Relaxed structures from a DFT study of C2H5 adsorbed on Ni(111)

They can include metastable forms and reference structures, such as a clean host or a free molecule. Learned potentials proposed many of the starting structures, and made any amorphous part.

A slab (C2H5Ni64, net moment 39.2 μB), relaxed in rev-vdW-DF2 with the first 32 atoms held:
71
Lattice="9.8909 0 0 -4.9455 8.5658 0 0 0 22.5" pbc="T T F"
Ni 0 0 6
Ni 2.473 0 6
Ni 4.946 0 6
Ni 7.418 0 6
Ni -1.236 2.141 6
Ni 1.236 2.141 6
Ni 3.709 2.141 6
Ni 6.182 2.141 6
Ni -2.473 4.283 6
Ni 0 4.283 6
Ni 2.473 4.283 6
Ni 4.946 4.283 6
Ni -3.709 6.424 6
Ni -1.236 6.424 6
Ni 1.236 6.424 6
Ni 3.709 6.424 6
Ni 0 1.428 8.019
Ni 2.473 1.428 8.019
Ni 4.946 1.428 8.019
Ni 7.418 1.428 8.019
Ni -1.236 3.569 8.019
Ni 1.236 3.569 8.019
Ni 3.709 3.569 8.019
Ni 6.182 3.569 8.019
Ni -2.473 5.71 8.019
Ni 0 5.71 8.019
Ni 2.473 5.71 8.019
Ni 4.946 5.71 8.019
Ni -3.709 7.852 8.019
Ni -1.236 7.852 8.019
Ni 1.236 7.852 8.019
Ni 3.709 7.852 8.019
Ni 1.24 0.715 10.026
Ni 3.716 0.714 10.039
Ni 6.184 0.713 10.04
Ni 8.66 0.715 10.027
Ni 4.95 2.849 10.039
Ni 0.004 2.856 10.028
Ni -1.231 4.996 10.027
Ni 1.239 4.995 10.027
Ni 3.71 4.993 10.024
Ni 6.189 4.992 10.024
Ni -2.467 7.136 10.024
Ni 2.476 7.135 10.023
Ni 4.95 7.136 10.031
Ni 0.005 7.154 10.045
Ni 2.49 2.846 10.052
Ni 7.409 2.845 10.052
Ni -1.216 2.141 12.027
Ni 1.226 2.142 12.027
Ni -2.462 4.29 12.025
Ni 0.004 4.287 12.028
Ni 2.471 4.291 12.024
Ni 4.95 4.317 12.002
Ni -3.702 6.422 12.028
Ni -1.232 6.425 12.018
Ni 1.242 6.425 12.018
Ni 3.714 6.422 12.028
Ni -2.498 8.545 12.01
Ni 2.509 8.544 12.01
Ni -4.94 8.562 12.03
Ni 4.951 0.019 12.093
Ni 3.686 2.136 12.083
Ni 6.216 2.134 12.085
C 4.949 1.391 13.657
H 4.068 2.084 13.876
H 5.84 2.067 13.88
H 0.861 8.224 14.709
H -0.918 8.271 14.724
C 4.934 0.325 14.771
H 4.956 0.821 15.757

A slab (C2H5Ni64, net moment 39.1 μB), relaxed in rev-vdW-DF2 with the first 32 atoms held:
71
Lattice="9.8909 0 0 -4.9455 8.5658 0 0 0 22.5" pbc="T T F"
Ni 0 0 6
Ni 2.473 0 6
Ni 4.946 0 6
Ni 7.418 0 6
Ni -1.236 2.141 6
Ni 1.236 2.141 6
Ni 3.709 2.141 6
Ni 6.182 2.141 6
Ni -2.473 4.283 6
Ni 0 4.283 6
Ni 2.473 4.283 6
Ni 4.946 4.283 6
Ni -3.709 6.424 6
Ni -1.236 6.424 6
Ni 1.236 6.424 6
Ni 3.709 6.424 6
Ni 0 1.428 8.019
Ni 2.473 1.428 8.019
Ni 4.946 1.428 8.019
Ni 7.418 1.428 8.019
Ni -1.236 3.569 8.019
Ni 1.236 3.569 8.019
Ni 3.709 3.569 8.019
Ni 6.182 3.569 8.019
Ni -2.473 5.71 8.019
Ni 0 5.71 8.019
Ni 2.473 5.71 8.019
Ni 4.946 5.71 8.019
Ni -3.709 7.852 8.019
Ni -1.236 7.852 8.019
Ni 1.236 7.852 8.019
Ni 3.709 7.852 8.019
Ni 1.24 0.712 10.03
Ni 3.716 0.711 10.023
Ni 6.185 0.728 10.047
Ni 8.655 0.709 10.022
Ni 0.004 2.857 10.022
Ni 2.477 2.855 10.023
Ni 7.418 2.855 10.04
Ni -1.247 4.987 10.047
Ni 1.239 4.998 10.022
Ni 3.728 4.986 10.049
Ni -2.467 7.134 10.023
Ni 0.003 7.136 10.026
Ni 2.473 7.135 10.022
Ni 4.948 7.135 10.023
Ni 4.953 2.86 10.054
Ni 6.181 4.988 10.053
Ni -1.193 2.116 11.999
Ni 1.241 2.138 12.028
Ni 3.68 2.115 12.007
Ni 0.014 4.281 12.02
Ni 2.459 4.279 12.011
Ni -1.228 6.43 12.024
Ni 1.239 6.423 12.025
Ni 3.706 6.439 12.011
Ni -3.701 6.463 12.007
Ni -4.94 8.563 12.028
Ni -2.468 8.563 12.028
Ni 0 8.556 12.024
Ni 2.481 8.555 12.02
Ni 6.185 2.124 12.091
Ni -2.456 4.289 12.091
Ni 4.944 4.284 12.14
C 6.3 3.501 13.668
H 4.341 4.637 13.898
H 6.413 2.417 13.962
H 7.295 3.947 13.961
C 5.179 4.147 14.492
H 4.661 3.401 15.11
H 5.567 4.963 15.118

A slab (C2H5Ni64, net moment 39.4 μB), relaxed in rev-vdW-DF2 with the first 32 atoms held:
71
Lattice="9.8909 0 0 -4.9455 8.5658 0 0 0 22.5" pbc="T T F"
Ni 0 0 6
Ni 2.473 0 6
Ni 4.946 0 6
Ni 7.418 0 6
Ni -1.236 2.141 6
Ni 1.236 2.141 6
Ni 3.709 2.141 6
Ni 6.182 2.141 6
Ni -2.473 4.283 6
Ni 0 4.283 6
Ni 2.473 4.283 6
Ni 4.946 4.283 6
Ni -3.709 6.424 6
Ni -1.236 6.424 6
Ni 1.236 6.424 6
Ni 3.709 6.424 6
Ni 0 1.428 8.019
Ni 2.473 1.428 8.019
Ni 4.946 1.428 8.019
Ni 7.418 1.428 8.019
Ni -1.236 3.569 8.019
Ni 1.236 3.569 8.019
Ni 3.709 3.569 8.019
Ni 6.182 3.569 8.019
Ni -2.473 5.71 8.019
Ni 0 5.71 8.019
Ni 2.473 5.71 8.019
Ni 4.946 5.71 8.019
Ni -3.709 7.852 8.019
Ni -1.236 7.852 8.019
Ni 1.236 7.852 8.019
Ni 3.709 7.852 8.019
Ni 1.24 0.712 10.038
Ni 3.704 0.705 10.038
Ni 6.186 0.713 10.028
Ni 8.665 0.705 10.043
Ni 0.013 2.85 10.043
Ni 2.469 2.851 10.041
Ni 4.947 2.852 10.023
Ni 7.423 2.852 10.02
Ni -1.234 4.994 10.028
Ni 1.24 4.995 10.029
Ni 3.715 4.994 10.028
Ni 6.186 4.997 10.023
Ni -2.468 7.146 10.038
Ni 0.003 7.136 10.027
Ni 2.476 7.136 10.029
Ni 4.947 7.144 10.04
Ni 6.185 2.139 12.024
Ni 3.743 2.153 12.01
Ni 8.627 2.157 12.004
Ni -2.469 4.281 12.024
Ni 0.002 4.29 12.024
Ni 2.479 4.291 12.024
Ni 4.95 4.28 12.026
Ni -1.231 6.426 12.018
Ni 1.237 6.424 12.031
Ni 3.705 6.415 12.024
Ni 6.189 6.389 12.01
Ni 0.002 8.56 12.018
Ni 2.467 8.56 12.023
Ni 2.45 0.013 12.101
Ni 1.254 2.146 12.092
Ni 4.95 8.548 12.091
C 1.256 0.7 13.687
H 0.226 0.273 13.914
H 1.115 1.806 13.915
H 3.205 0.595 14.705
H -2.637 7.623 14.706
C 2.202 0.15 14.774
H 1.794 0.388 15.772

A slab (C2H5Ni64, net moment 39.1 μB), relaxed in rev-vdW-DF2 with the first 32 atoms held:
71
Lattice="9.8909 0 0 -4.9455 8.5658 0 0 0 22.5" pbc="T T F"
Ni 0 0 6
Ni 2.473 0 6
Ni 4.946 0 6
Ni 7.418 0 6
Ni -1.236 2.141 6
Ni 1.236 2.141 6
Ni 3.709 2.141 6
Ni 6.182 2.141 6
Ni -2.473 4.283 6
Ni 0 4.283 6
Ni 2.473 4.283 6
Ni 4.946 4.283 6
Ni -3.709 6.424 6
Ni -1.236 6.424 6
Ni 1.236 6.424 6
Ni 3.709 6.424 6
Ni 0 1.428 8.019
Ni 2.473 1.428 8.019
Ni 4.946 1.428 8.019
Ni 7.418 1.428 8.019
Ni -1.236 3.569 8.019
Ni 1.236 3.569 8.019
Ni 3.709 3.569 8.019
Ni 6.182 3.569 8.019
Ni -2.473 5.71 8.019
Ni 0 5.71 8.019
Ni 2.473 5.71 8.019
Ni 4.946 5.71 8.019
Ni -3.709 7.852 8.019
Ni -1.236 7.852 8.019
Ni 1.236 7.852 8.019
Ni 3.709 7.852 8.019
Ni 1.238 0.71 10.022
Ni 3.71 0.709 10.022
Ni 6.19 0.709 10.022
Ni 8.661 0.71 10.023
Ni 0.005 2.872 10.049
Ni 2.476 2.852 10.022
Ni 4.95 2.853 10.029
Ni 7.425 2.853 10.022
Ni 3.714 4.997 10.023
Ni 6.187 4.998 10.023
Ni -2.456 7.127 10.046
Ni 0.005 7.13 10.039
Ni 2.465 7.126 10.046
Ni 4.95 7.136 10.026
Ni -1.224 4.994 10.054
Ni 1.235 4.993 10.055
Ni 2.472 0.004 12.02
Ni 4.951 0.039 11.999
Ni 7.429 0.004 12.02
Ni 1.254 2.124 12.011
Ni 3.717 2.138 12.027
Ni 6.187 2.138 12.027
Ni 8.649 2.125 12.01
Ni 2.519 4.261 12.008
Ni 4.952 4.28 12.028
Ni 7.385 4.263 12.007
Ni 3.724 6.42 12.024
Ni 6.179 6.422 12.024
Ni -4.94 8.562 12.025
Ni 0.006 4.272 12.144
Ni -1.244 6.427 12.088
Ni 1.257 6.427 12.089
C 0.006 5.84 13.668
H 0.021 3.572 13.887
H -0.874 6.48 13.964
H 0.892 6.477 13.959
C 0.008 4.543 14.485
H -0.9 4.458 15.098
H 0.908 4.472 15.113

A slab (C2H5Ni64, net moment 39.1 μB), relaxed in rev-vdW-DF2 with the first 32 atoms held:
71
Lattice="9.8909 0 0 -4.9455 8.5658 0 0 0 22.5" pbc="T T F"
Ni 0 0 6
Ni 2.473 0 6
Ni 4.946 0 6
Ni 7.418 0 6
Ni -1.236 2.141 6
Ni 1.236 2.141 6
Ni 3.709 2.141 6
Ni 6.182 2.141 6
Ni -2.473 4.283 6
Ni 0 4.283 6
Ni 2.473 4.283 6
Ni 4.946 4.283 6
Ni -3.709 6.424 6
Ni -1.236 6.424 6
Ni 1.236 6.424 6
Ni 3.709 6.424 6
Ni 0 1.428 8.019
Ni 2.473 1.428 8.019
Ni 4.946 1.428 8.019
Ni 7.418 1.428 8.019
Ni -1.236 3.569 8.019
Ni 1.236 3.569 8.019
Ni 3.709 3.569 8.019
Ni 6.182 3.569 8.019
Ni -2.473 5.71 8.019
Ni 0 5.71 8.019
Ni 2.473 5.71 8.019
Ni 4.946 5.71 8.019
Ni -3.709 7.852 8.019
Ni -1.236 7.852 8.019
Ni 1.236 7.852 8.019
Ni 3.709 7.852 8.019
Ni 1.239 0.71 10.03
Ni 3.715 0.711 10.031
Ni 6.188 0.715 10.032
Ni 8.656 0.714 10.031
Ni 0.003 2.854 10.026
Ni 2.477 2.855 10.03
Ni 4.95 2.854 10.026
Ni 7.423 2.867 10.047
Ni -1.244 4.987 10.047
Ni 1.237 4.995 10.032
Ni 3.716 4.995 10.03
Ni 6.197 4.988 10.045
Ni -2.469 7.135 10.026
Ni 0.002 7.133 10.032
Ni 2.476 7.136 10.03
Ni 4.951 7.133 10.03
Ni 2.476 0 12.026
Ni -1.233 2.134 12.02
Ni 1.244 2.137 12.022
Ni 3.711 2.138 12.026
Ni 6.182 2.136 12.02
Ni 0.008 4.284 12.021
Ni 2.477 4.281 12.028
Ni 4.944 4.281 12.018
Ni -3.709 6.427 12.018
Ni -1.232 6.427 12.02
Ni 1.242 6.425 12.03
Ni 3.71 6.424 12.029
Ni -4.942 8.564 12.028
Ni 0.003 8.564 12.031
Ni 2.475 8.561 12.03
Ni -2.467 4.281 12.212
C 7.387 4.312 14.174
H 6.427 3.84 14.443
H -2.562 5.381 14.44
H -1.265 2.556 14.611
H -0.365 4.094 14.606
C -1.333 3.628 14.86
H -1.45 3.7 15.959
